Relaxed point defects in CdBe3Te4 (I-42m)

Each is one defect in a periodic cell, named by the atoms that it adds and removes. Nearby atoms may have rearranged, and its site needn't be the most stable one. Unless it was free, the lattice is the bulk crystal's, which may come from another functional.

One interstitial H atom (Be18Cd6HTe24, charge +1), loosely relaxed in r2SCAN+rVV10:
49
Lattice="2.938 -8.8141 -5.8094 2.938 8.8141 -5.8094 8.8141 -2.938 5.8094" pbc="T T T"
Be 5.912 -2.9 -8.72
Be 5.838 3.046 -8.641
Te 4.541 -4.49 -7.4
Te 7.217 -1.282 -7.368
Te 4.556 1.373 -7.377
Be 5.894 -5.822 -5.913
Cd 8.808 -2.916 -5.802
Be 5.885 0.047 -5.814
Cd 2.942 2.991 -5.814
H 3.57 -8.235 -4.684
Te 4.557 -1.289 -4.264
Te 7.171 -4.537 -4.238
Te 13.056 -4.531 -4.204
Te 10.414 -1.294 -4.242
Te 7.204 1.371 -4.242
Te 4.556 4.589 -4.246
Te 4.664 -7.06 -4.128
Be 2.955 0.062 -2.955
Be 8.827 -5.839 -2.909
Be 5.872 -2.883 -2.907
Be 11.74 -2.873 -2.898
Be 8.808 0.041 -2.908
Be 5.888 2.983 -2.914
Be 5.963 -8.811 -2.815
Te 10.109 -10.032 -1.617
Te 10.143 -4.226 -1.575
Te 1.676 -1.602 -1.62
Te 7.488 -1.574 -1.577
Te 4.277 1.642 -1.593
Te 10.147 1.653 -1.575
Te 7.488 4.314 -1.57
Te 7.512 -7.422 -1.524
Te 4.286 -4.206 -1.534
Cd 11.39 5.554 -0.432
Be 8.808 -8.782 0.027
Cd 5.876 -5.83 0.036
Cd 11.753 -5.826 -0.006
Be 2.938 -2.899 0.021
Be 8.814 -2.899 -0.019
Cd 5.884 0.035 -0.017
Be 8.799 2.961 -0.014
Te 10.146 -1.567 1.543
Te 10.156 -7.452 1.556
Te 7.496 -4.215 1.566
Te 4.264 -1.553 1.558
Te 7.477 1.647 1.55
Be 8.819 -5.856 2.876
Be 5.857 -2.89 2.875
Be 8.841 0.056 2.859

One interstitial H atom (Be18Cd6HTe24, charge -1), loosely relaxed in r2SCAN+rVV10:
49
Lattice="2.938 -8.8141 -5.8094 2.938 8.8141 -5.8094 8.8141 -2.938 5.8094" pbc="T T T"
Be 8.803 0.023 -8.615
Te 7.202 -1.295 -7.389
Te 4.604 1.279 -7.421
Te 4.535 -4.517 -7.137
Cd 8.766 -2.872 -5.812
Be 11.726 -0.062 -5.791
Be 5.946 -0.009 -5.815
Cd 8.818 2.967 -5.77
Be 5.84 5.898 -5.784
Be 5.918 -5.898 -5.728
Te 13.015 -4.508 -4.288
Te 4.541 4.481 -4.274
Te 4.56 -7.214 -4.215
Te 7.229 -4.527 -4.181
Te 4.572 -1.298 -4.198
Te 10.386 -1.328 -4.186
Te 7.207 1.349 -4.216
Be 2.355 5.227 -3.415
Be 2.952 -5.869 -2.906
Be 5.873 -2.931 -2.861
Be 11.737 -2.94 -2.893
Be 2.95 0.007 -2.858
Be 8.799 0.019 -2.869
Be 5.842 2.918 -2.894
Be 11.724 2.949 -2.873
Be 8.815 -5.849 -2.833
Be 8.758 5.906 -2.828
Te 10.065 -10.132 -1.57
Te 7.397 4.284 -1.588
Te 7.495 -7.459 -1.511
Te 4.252 -4.248 -1.532
Te 10.131 -4.228 -1.509
Te 1.577 -1.584 -1.53
Te 7.469 -1.585 -1.512
Te 4.264 1.609 -1.514
Te 10.102 1.641 -1.531
Cd 11.802 -0.068 -0.119
Cd 11.695 -11.671 -0.015
Be 8.705 3.02 -0.029
Cd 11.683 -5.808 0.126
Be 8.794 -2.904 0.052
Cd 5.865 -0.004 0.086
Te 10.102 -7.498 1.611
Te 7.465 -4.231 1.618
Te 4.225 -1.591 1.602
Te 10.202 -1.609 1.574
H 10.363 1.402 1.582
Te 7.446 1.68 1.574
Be 9.496 0.599 2.396

One interstitial H atom (Be18Cd6HTe24, atomic moments summing to 0.7 μB), loosely relaxed in r2SCAN+rVV10:
49
Lattice="2.938 -8.8141 -5.8094 2.938 8.8141 -5.8094 8.8141 -2.938 5.8094" pbc="T T T"
Be 5.901 -2.927 -8.714
Be 5.811 2.898 -8.728
Te 4.626 -4.51 -7.359
Te 7.177 -1.286 -7.395
Te 4.466 1.328 -7.348
Be 5.846 -5.93 -5.806
Cd 8.75 -2.967 -5.831
Be 11.7 -0.121 -5.838
Be 5.804 -0.018 -5.799
Cd 8.772 2.886 -5.831
Be 5.849 5.83 -5.822
Te 4.473 -7.249 -4.28
Te 7.183 -4.607 -4.25
Te 13.061 -4.56 -4.256
Te 4.524 -1.41 -4.258
Te 7.157 1.289 -4.257
Te 10.363 -1.382 -4.246
Te 4.565 4.511 -4.247
Be 11.713 2.9 -2.957
Be 5.843 -8.814 -2.94
Be 8.788 -5.926 -2.909
Be 5.854 -2.998 -2.912
Be 11.713 -2.97 -2.903
Be 2.917 -0.112 -2.887
Be 8.763 -0.049 -2.928
Be 5.831 2.889 -2.91
Be 8.752 5.874 -2.879
Te 10.063 -10.143 -1.652
Te 10.06 1.623 -1.66
Te 7.461 -7.533 -1.59
Te 4.232 -4.315 -1.596
Te 10.105 -4.323 -1.587
Te 1.549 -1.68 -1.557
Te 7.452 -1.658 -1.577
Te 4.217 1.548 -1.585
Te 7.416 4.249 -1.616
Cd 11.637 5.888 -0.086
Cd 11.697 -5.939 -0.015
Be 8.76 -3.014 -0.022
Cd 5.858 -0.038 -0.001
Be 8.749 2.964 -0.034
Cd 11.591 0.06 0.073
H 10.284 1.205 1.334
Te 10.087 -7.548 1.525
Te 7.416 -4.305 1.541
Te 4.223 -1.629 1.537
Te 7.443 1.626 1.497
Te 10.134 -1.801 1.566
Be 9.517 0.485 2.232
